Relaxed structures from a DFT study of Rh on Ir's site at the coherent twin boundary on (111) in Ir (Fm-3m)

They can include metastable forms and reference structures, such as a clean host or a free molecule. Learned potentials proposed many of the starting structures, and made any amorphous part.

A guest at one site (Ir191Rh), relaxed in r2SCAN:
192
Lattice="8.1569 -4.7094 0 0 9.4187 0 0 0 35.5277" pbc="T T T"
Ir 4.078 -2.355 -0.002
Ir 6.797 -2.355 -0.002
Ir 0 0 -0.003
Ir 2.719 0 -0.003
Ir 5.438 0 -0.003
Ir 1.36 2.355 -0.003
Ir 4.078 2.355 -0.003
Ir 6.797 2.355 -0.002
Ir 0 4.709 -0.002
Ir 2.719 4.709 -0.003
Ir 5.438 4.709 -0.002
Ir 1.359 7.064 -0.002
Ir 5.438 -3.14 2.218
Ir 1.359 -0.785 2.217
Ir 4.079 -0.785 2.217
Ir 6.798 -0.785 2.22
Ir 0 1.57 2.217
Ir 2.719 1.57 2.218
Ir 5.438 1.57 2.217
Ir 1.36 3.925 2.217
Ir 4.078 3.925 2.217
Ir 6.796 3.924 2.22
Ir 0 6.279 2.218
Ir 2.719 6.28 2.22
Ir 6.798 -3.924 4.441
Ir 2.719 -1.569 4.442
Ir 5.437 -1.57 4.441
Ir 1.36 0.785 4.441
Ir 4.078 0.785 4.441
Ir 6.797 0.785 4.441
Ir 0 3.139 4.442
Ir 2.719 3.139 4.441
Ir 5.438 3.139 4.442
Ir 1.359 5.494 4.441
Ir 4.079 5.494 4.441
Ir 0 7.849 4.441
Ir 2.719 -0.002 6.647
Ir 1.358 2.356 6.647
Ir 4.08 2.356 6.647
Ir 4.078 -2.355 6.65
Ir 6.798 -2.354 6.65
Ir 0.005 0.003 6.654
Ir 5.433 0.003 6.654
Ir 6.797 2.355 6.65
Ir 0 4.709 6.65
Ir 2.719 4.703 6.654
Ir 5.438 4.709 6.65
Ir 1.36 7.064 6.65
Ir 5.438 -3.14 8.878
Ir 8.156 -3.14 8.878
Ir 4.079 -0.786 8.878
Ir 6.796 -0.784 8.878
Rh 2.719 1.57 8.878
Ir 5.439 1.569 8.878
Ir 1.359 3.926 8.878
Ir 4.079 3.926 8.878
Ir 6.799 3.925 8.878
Ir 0 6.279 8.878
Ir 2.719 6.278 8.878
Ir 1.359 8.633 8.878
Ir 4.078 -2.355 11.107
Ir 6.798 -2.354 11.107
Ir 0.005 0.003 11.103
Ir 2.719 -0.002 11.11
Ir 5.433 0.003 11.103
Ir 1.358 2.356 11.11
Ir 4.08 2.356 11.11
Ir 6.797 2.355 11.107
Ir 0 4.709 11.107
Ir 2.719 4.703 11.103
Ir 5.438 4.709 11.107
Ir 1.36 7.064 11.107
Ir 6.798 -3.924 13.315
Ir 2.719 -1.569 13.315
Ir 5.437 -1.57 13.315
Ir 1.36 0.785 13.316
Ir 4.078 0.785 13.316
Ir 6.797 0.785 13.315
Ir 0 3.139 13.315
Ir 2.719 3.139 13.316
Ir 5.438 3.139 13.315
Ir 1.359 5.494 13.315
Ir 4.079 5.494 13.315
Ir 0 7.849 13.315
Ir 5.438 -3.14 15.539
Ir 1.359 -0.785 15.54
Ir 4.079 -0.785 15.54
Ir 6.798 -0.785 15.537
Ir 0 1.57 15.54
Ir 2.719 1.57 15.539
Ir 5.438 1.57 15.54
Ir 1.36 3.925 15.54
Ir 4.078 3.925 15.54
Ir 6.796 3.924 15.537
Ir 0 6.279 15.539
Ir 2.719 6.28 15.537
Ir 4.078 -2.355 17.759
Ir 6.797 -2.355 17.759
Ir 0 0 17.76
Ir 2.719 0 17.759
Ir 5.438 0 17.76
Ir 1.36 2.355 17.759
Ir 4.078 2.355 17.759
Ir 6.797 2.355 17.759
Ir 0 4.709 17.759
Ir 2.719 4.709 17.76
Ir 5.438 4.709 17.759
Ir 1.359 7.064 17.759
Ir 6.797 -3.924 19.98
Ir 2.719 -1.57 19.98
Ir 5.438 -1.57 19.98
Ir 1.36 0.785 19.98
Ir 4.078 0.785 19.98
Ir 6.797 0.785 19.98
Ir 0 3.14 19.98
Ir 2.719 3.139 19.98
Ir 5.438 3.14 19.98
Ir 1.359 5.494 19.98
Ir 4.079 5.494 19.98
Ir 0 7.849 19.98
Ir 5.438 -3.14 22.204
Ir 1.359 -0.785 22.204
Ir 4.078 -0.785 22.204
Ir 6.797 -0.785 22.203
Ir 0 1.57 22.204
Ir 2.719 1.57 22.203
Ir 5.438 1.57 22.204
Ir 1.359 3.925 22.204
Ir 4.078 3.925 22.204
Ir 6.797 3.925 22.203
Ir 0 6.279 22.204
Ir 2.719 6.279 22.203
Ir 4.078 -2.355 24.413
Ir 6.797 -2.355 24.413
Ir 0 0 24.413
Ir 2.719 0 24.412
Ir 5.438 0 24.413
Ir 1.36 2.355 24.412
Ir 4.078 2.355 24.412
Ir 6.797 2.355 24.413
Ir 0 4.709 24.413
Ir 2.719 4.709 24.413
Ir 5.438 4.709 24.413
Ir 1.359 7.064 24.413
Ir 6.797 -3.924 26.642
Ir 2.719 -1.57 26.642
Ir 5.438 -1.57 26.642
Ir 1.359 0.785 26.642
Ir 4.078 0.785 26.642
Ir 6.797 0.785 26.642
Ir 0 3.14 26.642
Ir 2.719 3.14 26.642
Ir 5.438 3.14 26.642
Ir 1.359 5.494 26.642
Ir 4.078 5.494 26.642
Ir 0 7.849 26.642
Ir 4.078 -2.355 28.872
Ir 6.797 -2.355 28.872
Ir 0 0 28.872
Ir 2.719 0 28.872
Ir 5.438 0 28.872
Ir 1.36 2.355 28.872
Ir 4.078 2.355 28.872
Ir 6.797 2.355 28.872
Ir 0 4.709 28.872
Ir 2.719 4.709 28.872
Ir 5.438 4.709 28.872
Ir 1.359 7.064 28.872
Ir 5.438 -3.14 31.081
Ir 1.359 -0.785 31.081
Ir 4.078 -0.785 31.081
Ir 6.797 -0.785 31.081
Ir 0 1.57 31.081
Ir 2.719 1.57 31.082
Ir 5.438 1.57 31.081
Ir 1.359 3.925 31.081
Ir 4.078 3.925 31.081
Ir 6.797 3.925 31.081
Ir 0 6.279 31.081
Ir 2.719 6.279 31.081
Ir 6.797 -3.924 33.305
Ir 2.719 -1.57 33.305
Ir 5.438 -1.57 33.305
Ir 1.36 0.785 33.304
Ir 4.078 0.785 33.304
Ir 6.797 0.785 33.305
Ir 0 3.14 33.305
Ir 2.719 3.139 33.304
Ir 5.438 3.14 33.305
Ir 1.359 5.494 33.305
Ir 4.079 5.494 33.305
Ir 0 7.849 33.305

A guest at one site (Ir191Rh), relaxed in r2SCAN:
192
Lattice="8.1569 -4.7094 0 0 9.4187 0 0 0 35.5277" pbc="T T T"
Ir 4.079 -2.355 -0.001
Ir 6.797 -2.354 -0.003
Ir 0 0 -0.003
Ir 2.719 0 -0.003
Ir 5.438 0 -0.003
Ir 1.359 2.355 -0.003
Ir 4.078 2.354 -0.001
Ir 6.797 2.355 -0.003
Ir 0 4.71 -0.001
Ir 2.719 4.709 -0.003
Ir 5.438 4.709 -0.003
Ir 1.36 7.064 -0.003
Ir 5.439 -3.14 2.22
Ir 1.359 -0.785 2.217
Ir 4.078 -0.785 2.218
Ir 6.797 -0.785 2.218
Ir 0 1.57 2.217
Ir 2.718 1.569 2.22
Ir 5.438 1.57 2.218
Ir 1.36 3.924 2.218
Ir 4.079 3.925 2.218
Ir 6.798 3.925 2.217
Ir 0 6.281 2.22
Ir 2.719 6.279 2.218
Ir 6.796 -3.924 4.438
Ir 2.715 -1.568 4.444
Ir 5.438 -1.57 4.441
Ir 1.361 0.786 4.438
Ir 4.078 0.786 4.441
Ir 6.798 0.785 4.441
Ir 0 3.135 4.444
Ir 2.719 3.139 4.441
Ir 5.442 3.142 4.444
Ir 1.359 5.494 4.441
Ir 4.079 5.495 4.441
Ir 0 7.847 4.438
Ir 6.797 -2.354 6.649
Rh 0 0 6.645
Ir 2.72 0 6.649
Ir 5.438 0 6.648
Ir 1.36 2.355 6.649
Ir 6.797 2.354 6.649
Ir 2.719 4.709 6.648
Ir 5.437 4.709 6.649
Ir 1.36 7.063 6.649
Ir 4.078 -2.355 6.65
Ir 4.079 2.355 6.65
Ir 0 4.709 6.65
Ir 5.441 -3.142 8.874
Ir 1.357 -0.784 8.881
Ir 4.078 -0.785 8.878
Ir 6.798 -0.785 8.878
Ir 0 1.567 8.881
Ir 2.716 1.568 8.874
Ir 5.438 1.57 8.878
Ir 1.359 3.924 8.878
Ir 4.079 3.924 8.878
Ir 6.799 3.926 8.881
Ir 0 6.283 8.874
Ir 2.719 6.28 8.878
Ir 4.079 -2.355 11.107
Ir 6.798 -2.354 11.107
Ir 0 0 11.103
Ir 2.719 0 11.107
Ir 5.438 0 11.107
Ir 1.359 2.355 11.107
Ir 4.078 2.354 11.107
Ir 6.797 2.355 11.107
Ir 0 4.71 11.107
Ir 2.719 4.709 11.107
Ir 5.438 4.709 11.107
Ir 1.36 7.064 11.107
Ir 6.798 -3.925 13.316
Ir 2.719 -1.57 13.316
Ir 5.438 -1.57 13.315
Ir 1.359 0.785 13.316
Ir 4.078 0.785 13.315
Ir 6.797 0.785 13.315
Ir 0 3.14 13.316
Ir 2.719 3.139 13.315
Ir 5.438 3.14 13.316
Ir 1.359 5.495 13.315
Ir 4.079 5.494 13.315
Ir 0 7.849 13.316
Ir 5.438 -3.14 15.539
Ir 1.359 -0.785 15.539
Ir 4.078 -0.785 15.539
Ir 6.797 -0.785 15.539
Ir 0 1.57 15.539
Ir 2.719 1.57 15.539
Ir 5.438 1.57 15.539
Ir 1.36 3.924 15.539
Ir 4.078 3.925 15.539
Ir 6.797 3.924 15.539
Ir 0 6.279 15.539
Ir 2.719 6.279 15.539
Ir 4.079 -2.355 17.76
Ir 6.797 -2.355 17.76
Ir 0 0 17.76
Ir 2.719 0 17.76
Ir 5.438 0 17.76
Ir 1.359 2.355 17.76
Ir 4.078 2.355 17.76
Ir 6.797 2.355 17.76
Ir 0 4.71 17.76
Ir 2.719 4.709 17.76
Ir 5.438 4.709 17.76
Ir 1.36 7.064 17.76
Ir 6.797 -3.924 19.98
Ir 2.719 -1.57 19.98
Ir 5.438 -1.57 19.98
Ir 1.36 0.785 19.98
Ir 4.078 0.785 19.98
Ir 6.797 0.785 19.98
Ir 0 3.139 19.98
Ir 2.719 3.14 19.98
Ir 5.438 3.14 19.98
Ir 1.36 5.494 19.98
Ir 4.078 5.494 19.98
Ir 0 7.849 19.98
Ir 5.438 -3.14 22.204
Ir 1.36 -0.785 22.204
Ir 4.078 -0.785 22.204
Ir 6.797 -0.785 22.204
Ir 0 1.57 22.204
Ir 2.719 1.57 22.204
Ir 5.438 1.57 22.204
Ir 1.359 3.924 22.204
Ir 4.078 3.924 22.204
Ir 6.797 3.924 22.204
Ir 0 6.279 22.204
Ir 2.719 6.279 22.204
Ir 4.078 -2.355 24.413
Ir 6.797 -2.355 24.413
Ir 0 0 24.413
Ir 2.719 0 24.413
Ir 5.438 0 24.413
Ir 1.359 2.355 24.413
Ir 4.078 2.355 24.413
Ir 6.797 2.355 24.413
Ir 0 4.709 24.413
Ir 2.719 4.709 24.413
Ir 5.438 4.709 24.413
Ir 1.359 7.064 24.413
Ir 6.797 -3.924 26.643
Ir 2.719 -1.57 26.642
Ir 5.438 -1.57 26.643
Ir 1.36 0.785 26.643
Ir 4.078 0.785 26.643
Ir 6.797 0.785 26.643
Ir 0 3.14 26.642
Ir 2.719 3.14 26.643
Ir 5.438 3.14 26.642
Ir 1.36 5.494 26.643
Ir 4.078 5.494 26.643
Ir 0 7.849 26.643
Ir 4.078 -2.355 28.872
Ir 6.797 -2.355 28.872
Ir 0 0 28.873
Ir 2.719 0 28.872
Ir 5.438 0 28.872
Ir 1.36 2.355 28.872
Ir 4.078 2.355 28.872
Ir 6.797 2.355 28.872
Ir 0 4.709 28.872
Ir 2.719 4.709 28.872
Ir 5.438 4.709 28.872
Ir 1.359 7.064 28.872
Ir 5.438 -3.14 31.081
Ir 1.36 -0.785 31.081
Ir 4.078 -0.785 31.081
Ir 6.797 -0.785 31.081
Ir 0 1.57 31.081
Ir 2.719 1.57 31.081
Ir 5.438 1.57 31.081
Ir 1.36 3.925 31.081
Ir 4.078 3.925 31.081
Ir 6.797 3.924 31.081
Ir 0 6.279 31.081
Ir 2.719 6.279 31.081
Ir 6.797 -3.924 33.305
Ir 2.718 -1.57 33.304
Ir 5.438 -1.57 33.305
Ir 1.359 0.785 33.305
Ir 4.078 0.785 33.305
Ir 6.797 0.785 33.305
Ir 0 3.139 33.304
Ir 2.719 3.14 33.305
Ir 5.438 3.14 33.304
Ir 1.36 5.494 33.305
Ir 4.078 5.494 33.305
Ir 0 7.849 33.305

A guest at one site (Ir191Rh), relaxed in r2SCAN:
192
Lattice="8.1569 -4.7094 0 0 9.4187 0 0 0 35.5277" pbc="T T T"
Ir 4.078 -2.355 -0.003
Ir 6.799 -2.355 0
Ir 0 0 -0.003
Ir 2.719 0 -0.003
Ir 5.438 0 -0.003
Ir 1.359 2.355 -0.003
Ir 4.077 2.354 0
Ir 6.798 2.355 -0.003
Ir 0 4.709 -0.003
Ir 2.719 4.709 -0.003
Ir 5.438 4.71 -0.003
Ir 1.359 7.065 0
Ir 5.438 -3.139 2.218
Ir 8.156 -3.139 2.215
Ir 4.074 -0.783 2.221
Ir 6.797 -0.786 2.218
Ir 2.72 1.57 2.215
Ir 5.438 1.57 2.218
Ir 1.359 3.92 2.221
Ir 4.079 3.924 2.218
Ir 6.801 3.927 2.221
Ir 0.001 6.279 2.218
Ir 2.718 6.279 2.218
Ir 1.359 8.632 2.215
Ir 6.796 -3.924 4.44
Ir 2.719 -1.571 4.44
Ir 5.438 -1.57 4.44
Rh 1.359 0.785 4.44
Ir 4.079 0.785 4.44
Ir 6.797 0.785 4.441
Ir -0.001 3.14 4.44
Ir 2.719 3.14 4.44
Ir 5.438 3.14 4.44
Ir 1.359 5.494 4.44
Ir 4.078 5.494 4.441
Ir -0.001 7.848 4.44
Ir 4.079 -2.354 6.648
Ir 6.801 -2.357 6.645
Ir 5.438 -0.001 6.648
Ir 4.075 2.352 6.645
Ir 6.797 2.355 6.648
Ir 0.001 4.709 6.648
Ir 2.718 4.709 6.648
Ir 5.438 4.709 6.648
Ir 1.359 7.068 6.645
Ir 2.72 -0.001 6.65
Ir 1.359 2.356 6.65
Ir 8.156 4.709 6.65
Ir 5.438 -3.14 8.877
Ir 1.359 -0.785 8.879
Ir 4.076 -0.784 8.875
Ir 6.798 -0.785 8.877
Ir -0.001 1.57 8.879
Ir 2.719 1.57 8.879
Ir 5.438 1.57 8.877
Ir 1.359 3.922 8.875
Ir 4.078 3.924 8.877
Ir 6.8 3.926 8.875
Ir 0 6.279 8.877
Ir 2.719 6.279 8.877
Ir 4.079 -2.354 11.106
Ir 6.797 -2.355 11.107
Ir 0 0 11.108
Ir 2.719 0 11.108
Ir 5.438 0 11.106
Ir 1.359 2.355 11.108
Ir 4.079 2.355 11.107
Ir 6.797 2.355 11.106
Ir 0.001 4.709 11.106
Ir 2.718 4.709 11.106
Ir 5.438 4.709 11.106
Ir 1.359 7.064 11.107
Ir 6.797 -3.924 13.316
Ir 2.719 -1.57 13.316
Ir 5.438 -1.57 13.315
Ir 1.359 0.785 13.316
Ir 4.079 0.785 13.316
Ir 6.797 0.785 13.317
Ir 0 3.14 13.316
Ir 2.719 3.14 13.316
Ir 5.438 3.14 13.315
Ir 1.359 5.494 13.315
Ir 4.078 5.494 13.317
Ir 0 7.849 13.316
Ir 5.438 -3.14 15.539
Ir 1.359 -0.785 15.539
Ir 4.078 -0.785 15.539
Ir 6.797 -0.785 15.539
Ir 0 1.57 15.539
Ir 2.719 1.57 15.539
Ir 5.438 1.57 15.539
Ir 1.359 3.925 15.539
Ir 4.078 3.924 15.539
Ir 6.797 3.924 15.539
Ir 0 6.279 15.539
Ir 2.719 6.279 15.539
Ir 4.078 -2.355 17.76
Ir 6.797 -2.355 17.76
Ir 0 0 17.76
Ir 2.719 0 17.76
Ir 5.438 0 17.76
Ir 1.359 2.355 17.76
Ir 4.079 2.355 17.76
Ir 6.797 2.355 17.76
Ir 0 4.709 17.76
Ir 2.719 4.709 17.76
Ir 5.438 4.709 17.76
Ir 1.359 7.064 17.76
Ir 6.797 -3.924 19.98
Ir 2.719 -1.57 19.98
Ir 5.438 -1.57 19.98
Ir 1.359 0.785 19.981
Ir 4.078 0.785 19.98
Ir 6.797 0.785 19.98
Ir 0 3.14 19.98
Ir 2.719 3.14 19.98
Ir 5.438 3.14 19.98
Ir 1.359 5.494 19.98
Ir 4.078 5.494 19.98
Ir 0 7.849 19.98
Ir 5.438 -3.14 22.204
Ir 1.359 -0.785 22.204
Ir 4.078 -0.785 22.204
Ir 6.797 -0.785 22.204
Ir 0 1.57 22.204
Ir 2.719 1.57 22.204
Ir 5.438 1.57 22.204
Ir 1.359 3.925 22.204
Ir 4.078 3.924 22.204
Ir 6.797 3.924 22.204
Ir 0 6.279 22.204
Ir 2.719 6.279 22.204
Ir 4.078 -2.355 24.413
Ir 6.797 -2.355 24.413
Ir 0 0 24.413
Ir 2.719 0 24.413
Ir 5.438 0 24.413
Ir 1.359 2.355 24.413
Ir 4.078 2.355 24.413
Ir 6.797 2.355 24.413
Ir 0 4.709 24.413
Ir 2.719 4.709 24.413
Ir 5.438 4.709 24.413
Ir 1.359 7.064 24.413
Ir 6.797 -3.925 26.643
Ir 2.719 -1.57 26.643
Ir 5.438 -1.57 26.643
Ir 1.359 0.785 26.643
Ir 4.078 0.785 26.643
Ir 6.797 0.785 26.643
Ir 0 3.14 26.643
Ir 2.719 3.14 26.643
Ir 5.438 3.14 26.643
Ir 1.359 5.494 26.643
Ir 4.078 5.494 26.643
Ir 0 7.849 26.643
Ir 4.079 -2.355 28.873
Ir 6.797 -2.355 28.873
Ir 0 0 28.872
Ir 2.719 0 28.872
Ir 5.438 0 28.873
Ir 1.359 2.355 28.872
Ir 4.079 2.355 28.873
Ir 6.797 2.355 28.873
Ir 0 4.709 28.873
Ir 2.719 4.709 28.873
Ir 5.438 4.709 28.873
Ir 1.359 7.064 28.873
Ir 5.438 -3.14 31.082
Ir 1.359 -0.785 31.081
Ir 4.078 -0.785 31.081
Ir 6.797 -0.785 31.082
Ir 0 1.57 31.081
Ir 2.719 1.57 31.081
Ir 5.438 1.57 31.082
Ir 1.359 3.924 31.081
Ir 4.078 3.924 31.082
Ir 6.798 3.925 31.081
Ir 0 6.279 31.082
Ir 2.719 6.279 31.082
Ir 6.797 -3.925 33.304
Ir 2.719 -1.57 33.304
Ir 5.439 -1.57 33.306
Ir 1.359 0.785 33.305
Ir 4.079 0.785 33.304
Ir 6.797 0.785 33.305
Ir 0 3.14 33.304
Ir 2.719 3.14 33.304
Ir 5.437 3.139 33.306
Ir 1.359 5.495 33.306
Ir 4.078 5.494 33.305
Ir 0 7.849 33.304

A guest at one site (Ir191Rh), relaxed in r2SCAN:
192
Lattice="8.1569 -4.7094 0 0 9.4187 0 0 0 35.5277" pbc="T T T"
Ir 4.078 -2.355 -0.003
Ir 6.798 -2.354 -0.003
Ir 0.004 0.002 0.001
Ir 5.434 0.002 0.001
Ir 6.797 2.355 -0.003
Ir 0 4.709 -0.003
Ir 2.719 4.705 0.001
Ir 5.438 4.709 -0.003
Ir 1.36 7.064 -0.003
Ir 5.438 -3.14 2.217
Ir 8.156 -3.14 2.217
Ir 4.079 -0.786 2.217
Ir 6.797 -0.785 2.217
Rh 2.719 1.57 2.217
Ir 5.439 1.57 2.217
Ir 1.359 3.925 2.217
Ir 4.079 3.925 2.217
Ir 6.797 3.924 2.217
Ir 0 6.279 2.217
Ir 2.719 6.279 2.217
Ir 1.359 8.633 2.217
Ir 6.798 -3.925 4.44
Ir 2.719 -1.565 4.436
Ir 5.438 -1.569 4.44
Ir 1.358 0.784 4.442
Ir 4.08 0.784 4.442
Ir 6.797 0.784 4.44
Ir 0.004 3.137 4.436
Ir 2.719 3.141 4.442
Ir 5.434 3.137 4.436
Ir 1.36 5.494 4.44
Ir 4.078 5.494 4.44
Ir 0 7.85 4.44
Ir 4.079 -2.354 6.648
Ir 6.798 -2.355 6.648
Ir 0.001 0 6.646
Ir 2.719 0 6.648
Ir 5.437 0 6.646
Ir 1.36 2.355 6.648
Ir 4.078 2.355 6.648
Ir 6.797 2.354 6.648
Ir 0 4.709 6.648
Ir 2.719 4.709 6.646
Ir 5.437 4.709 6.648
Ir 1.359 7.064 6.648
Ir 5.438 -3.14 8.878
Ir 1.36 -0.785 8.878
Ir 4.078 -0.785 8.878
Ir 6.797 -0.785 8.876
Ir 0 1.57 8.878
Ir 2.719 1.57 8.877
Ir 5.438 1.57 8.878
Ir 1.359 3.924 8.878
Ir 4.078 3.924 8.878
Ir 6.798 3.925 8.876
Ir 0 6.279 8.878
Ir 2.719 6.279 8.876
Ir 4.079 -2.355 11.107
Ir 6.797 -2.355 11.107
Ir 0 0 11.107
Ir 2.719 0 11.107
Ir 5.438 0 11.107
Ir 1.359 2.355 11.107
Ir 4.078 2.355 11.107
Ir 6.798 2.355 11.107
Ir 0 4.71 11.107
Ir 2.719 4.709 11.107
Ir 5.438 4.71 11.107
Ir 1.359 7.064 11.107
Ir 6.797 -3.924 13.316
Ir 2.719 -1.57 13.316
Ir 5.438 -1.57 13.316
Ir 1.359 0.785 13.316
Ir 4.079 0.785 13.316
Ir 6.797 0.785 13.316
Ir 0 3.14 13.316
Ir 2.719 3.14 13.316
Ir 5.438 3.14 13.316
Ir 1.359 5.494 13.316
Ir 4.078 5.494 13.316
Ir 0 7.849 13.316
Ir 5.438 -3.14 15.54
Ir 1.359 -0.785 15.54
Ir 4.078 -0.785 15.54
Ir 6.797 -0.785 15.539
Ir 0 1.57 15.54
Ir 2.719 1.57 15.54
Ir 5.438 1.57 15.54
Ir 1.359 3.924 15.54
Ir 4.078 3.924 15.54
Ir 6.797 3.925 15.539
Ir 0 6.279 15.54
Ir 2.719 6.279 15.539
Ir 4.078 -2.355 17.76
Ir 6.797 -2.355 17.76
Ir 0 0 17.76
Ir 2.719 0 17.76
Ir 5.438 0 17.76
Ir 1.359 2.355 17.76
Ir 4.078 2.355 17.76
Ir 6.797 2.355 17.76
Ir 0 4.709 17.76
Ir 2.719 4.709 17.76
Ir 5.438 4.709 17.76
Ir 1.359 7.064 17.76
Ir 6.797 -3.925 19.981
Ir 2.719 -1.57 19.981
Ir 5.438 -1.57 19.981
Ir 1.359 0.785 19.981
Ir 4.078 0.785 19.981
Ir 6.797 0.785 19.981
Ir 0 3.14 19.981
Ir 2.719 3.14 19.981
Ir 5.438 3.14 19.981
Ir 1.36 5.494 19.981
Ir 4.078 5.494 19.981
Ir 0 7.849 19.981
Ir 5.438 -3.14 22.204
Ir 1.36 -0.785 22.204
Ir 4.078 -0.785 22.204
Ir 6.797 -0.785 22.204
Ir 0 1.57 22.204
Ir 2.719 1.57 22.204
Ir 5.438 1.57 22.204
Ir 1.359 3.924 22.204
Ir 4.078 3.924 22.204
Ir 6.797 3.924 22.204
Ir 0 6.279 22.204
Ir 2.719 6.279 22.204
Ir 4.078 -2.355 24.413
Ir 6.797 -2.355 24.413
Ir 0 0 24.413
Ir 2.719 0 24.413
Ir 5.438 0 24.413
Ir 1.36 2.355 24.413
Ir 4.078 2.355 24.413
Ir 6.797 2.355 24.413
Ir 0 4.709 24.413
Ir 2.719 4.709 24.413
Ir 5.438 4.709 24.413
Ir 1.359 7.064 24.413
Ir 6.797 -3.924 26.643
Ir 2.719 -1.57 26.643
Ir 5.438 -1.57 26.643
Ir 1.359 0.785 26.642
Ir 4.079 0.785 26.642
Ir 6.797 0.785 26.643
Ir 0 3.14 26.643
Ir 2.719 3.14 26.642
Ir 5.438 3.14 26.643
Ir 1.359 5.494 26.643
Ir 4.079 5.494 26.643
Ir 0 7.849 26.643
Ir 4.078 -2.355 28.873
Ir 6.797 -2.355 28.873
Ir 0 0 28.872
Ir 2.719 0 28.873
Ir 5.438 0 28.872
Ir 1.359 2.355 28.873
Ir 4.078 2.355 28.873
Ir 6.797 2.355 28.873
Ir 0 4.709 28.873
Ir 2.719 4.709 28.872
Ir 5.438 4.709 28.873
Ir 1.359 7.064 28.873
Ir 5.438 -3.14 31.081
Ir 1.359 -0.785 31.081
Ir 4.079 -0.785 31.081
Ir 6.798 -0.785 31.083
Ir 0 1.57 31.081
Ir 2.719 1.57 31.082
Ir 5.438 1.57 31.081
Ir 1.36 3.925 31.081
Ir 4.078 3.925 31.081
Ir 6.796 3.924 31.083
Ir 0 6.279 31.081
Ir 2.719 6.28 31.083
Ir 6.798 -3.924 33.305
Ir 2.719 -1.568 33.307
Ir 5.437 -1.57 33.305
Ir 1.36 0.785 33.305
Ir 4.078 0.785 33.305
Ir 6.797 0.785 33.305
Ir 0.001 3.139 33.307
Ir 2.719 3.14 33.305
Ir 5.437 3.139 33.307
Ir 1.359 5.494 33.305
Ir 4.079 5.494 33.305
Ir 0 7.849 33.305
Ir 2.719 -0.001 35.522
Ir 1.358 2.355 35.522
Ir 4.08 2.355 35.522
